Relaxed structures: Pnma PrScO3(001) on Fd-3m Ge(110)

1 cell of PrScO3(001) on 2 of Ge(110), with [100] along [001]; the film is strained by −0.4% and −2.5% in the plane and +1.4% along its normal. The learned potential PET-MAD placed the film on the substrate, for up to three pairs of terminations. DFT then relaxed up to 6 Å on each side of the interface, with the rest of the substrate held and the rest of the film rigid, and the same atoms of each slab alone.

The interface (44 Ge, 4 H, 42 O, 14 Pr and 14 Sc atoms), relaxed in r2SCAN+rVV10:
118
Lattice="0 5.658 0 -8.0016 0 0 0 0 56" pbc="T T F"
H -7.991 1.942 7.017
H -3.99 1.942 7.017
H -6 5.136 7.013
H -1.999 5.136 7.013
Ge -7.998 2.852 8.259
Ge -3.997 2.852 8.259
Ge -5.997 4.229 8.259
Ge -1.997 4.229 8.259
Ge -5.998 0.001 10.23
Ge -1.997 0.001 10.23
Ge -7.998 1.418 10.23
Ge -3.997 1.418 10.23
Ge -8 2.829 12.233
Ge -3.999 2.829 12.233
Ge -5.999 4.246 12.232
Ge -1.998 4.246 12.232
Ge -6.001 0 14.233
Ge -2 0 14.233
Ge -4.001 1.415 14.233
Ge 0 1.415 14.233
Ge -4.001 2.829 16.233
Ge 0 2.829 16.233
Ge -6.001 4.244 16.233
Ge -2 4.244 16.233
Ge -6.001 0 18.234
Ge -2 0 18.234
Ge -4.001 1.415 18.234
Ge 0 1.415 18.234
Ge -4.001 2.829 20.234
Ge 0 2.829 20.234
Ge -6.001 4.244 20.234
Ge -2 4.244 20.234
Ge -6.001 0 22.235
Ge -2 0 22.235
Ge -4.001 1.415 22.235
Ge 0 1.415 22.235
Ge -3.996 2.83 24.242
Ge -0.004 2.831 24.241
Ge -6.001 4.242 24.237
Ge -2 4.25 24.226
Ge -3.992 1.387 26.231
Ge -0.007 1.385 26.229
Ge -6 5.647 26.241
Ge -2 5.602 26.26
Ge -7.939 2.941 28.14
Ge -4.059 2.943 28.143
Ge -1.998 4.393 28.403
Ge -6.001 4.473 28.381
O -7.805 1.996 29.807
O -4.19 1.997 29.81
Pr -1.997 1.033 30.59
Pr -5.995 0.772 30.919
O -1.996 3.335 31.1
Sc -3.989 3.685 31.101
Sc -0.002 3.687 31.092
O -5.996 3.919 31.514
O -3.663 5.568 31.877
O -0.328 5.57 31.874
O -0.13 2.745 32.846
O -3.861 2.742 32.858
O -5.996 0.97 33.238
Pr -1.995 3.927 33.715
Sc -7.99 0.88 33.755
Sc -4.003 0.873 33.772
Pr -5.997 3.426 33.903
O -1.993 0.687 34.267
O -7.601 4.9 34.984
O -4.383 4.873 34.966
O -7.58 2.024 35.445
O -4.434 1.981 35.476
O -1.991 3.486 36.04
Pr -6.01 0.612 36.564
Sc -7.985 3.67 36.626
Sc -3.985 3.67 36.624
Pr -1.963 1.071 36.688
O -5.981 3.847 37.209
O -0.394 5.314 37.808
O -3.544 5.363 37.775
O -3.54 2.531 38.315
O -0.391 2.486 38.286
O -5.98 1.014 38.884
Pr -1.961 3.901 39.407
Sc -7.987 0.842 39.468
Sc -3.986 0.842 39.469
Pr -6.007 3.44 39.529
O -1.993 0.658 40.053
O -4.425 4.806 40.615
O -7.579 4.853 40.648
O -7.58 2.024 41.132
O -4.434 1.981 41.163
O -1.991 3.486 41.727
Pr -6.01 0.612 42.251
Sc -7.985 3.67 42.312
Sc -3.985 3.67 42.31
Pr -1.963 1.071 42.374
O -5.981 3.847 42.895
O -0.394 5.314 43.494
O -3.544 5.363 43.462
O -3.53 2.52 43.984
O -0.429 2.488 43.967
O -5.978 1.017 44.607
Sc -7.968 0.857 45.181
Sc -3.984 0.863 45.168
Pr -5.976 3.449 45.205
Pr -1.974 3.871 45.157
O -1.976 0.613 45.736
O -7.624 4.778 46.274
O -4.312 4.77 46.254
O -7.647 2.083 46.814
O -4.309 2.079 46.816
O -1.977 3.491 47.898
Pr -1.979 0.987 48.041
Sc -7.897 3.896 48.02
Sc -4.056 3.894 48.01
Pr -5.979 1.012 48.22
O -5.976 3.382 48.63
O -3.9 0.038 48.904
O -0.057 0.043 48.911

The strained slab of Pnma PrScO3(001) alone (42 O, 14 Pr and 14 Sc atoms), relaxed in r2SCAN+rVV10:
70
Lattice="0 5.658 0 -8.0016 0 0 0 0 32" pbc="T T F"
O -7.908 1.61 6.604
O -4.07 1.615 6.611
O -1.993 3.941 6.843
Pr -1.99 0.623 7.259
Pr -5.989 0.63 7.477
Sc -3.908 3.418 7.485
Sc -0.078 3.415 7.474
O -5.993 3.834 7.651
O -3.649 5.23 8.685
O -0.333 5.221 8.688
O -0.371 2.544 9.218
O -3.639 2.555 9.24
O -5.996 1.056 9.728
Sc -3.982 0.812 10.321
Sc -0.008 0.816 10.306
Pr -5.997 3.44 10.322
Pr -1.994 3.908 10.268
O -1.993 0.633 10.887
O -7.528 4.84 11.505
O -4.455 4.811 11.487
O -7.579 2.008 11.976
O -4.432 1.965 12.007
O -1.99 3.471 12.571
Pr -6.008 0.596 13.095
Pr -1.961 1.056 13.219
Sc -7.983 3.654 13.156
Sc -3.983 3.654 13.154
O -5.979 3.831 13.739
O -3.542 5.348 14.306
O -0.393 5.299 14.338
O -3.538 2.516 14.846
O -0.389 2.47 14.817
O -5.979 0.998 15.415
Pr -1.959 3.885 15.937
Sc -7.985 0.826 15.999
Sc -3.984 0.826 15.999
Pr -6.006 3.424 16.06
O -1.991 0.643 16.584
O -4.423 4.79 17.146
O -7.577 4.837 17.179
O -7.579 2.008 17.663
O -4.432 1.965 17.693
O -1.99 3.471 18.257
Pr -6.008 0.596 18.782
Sc -7.983 3.654 18.843
Sc -3.983 3.654 18.841
Pr -1.961 1.056 18.905
O -5.979 3.831 19.426
O -3.542 5.348 19.993
O -0.393 5.299 20.025
O -3.528 2.504 20.515
O -0.427 2.473 20.498
O -5.976 1.001 21.138
Sc -7.967 0.842 21.712
Sc -3.982 0.847 21.699
Pr -5.974 3.433 21.735
Pr -1.973 3.855 21.688
O -1.974 0.597 22.267
O -7.622 4.762 22.805
O -4.31 4.754 22.785
O -7.645 2.067 23.345
O -4.307 2.063 23.347
O -1.975 3.475 24.429
Sc -4.054 3.878 24.54
Pr -1.977 0.971 24.572
Sc -7.895 3.88 24.551
Pr -5.977 0.996 24.75
O -5.975 3.366 25.161
O -3.899 0.022 25.434
O -0.055 0.027 25.442
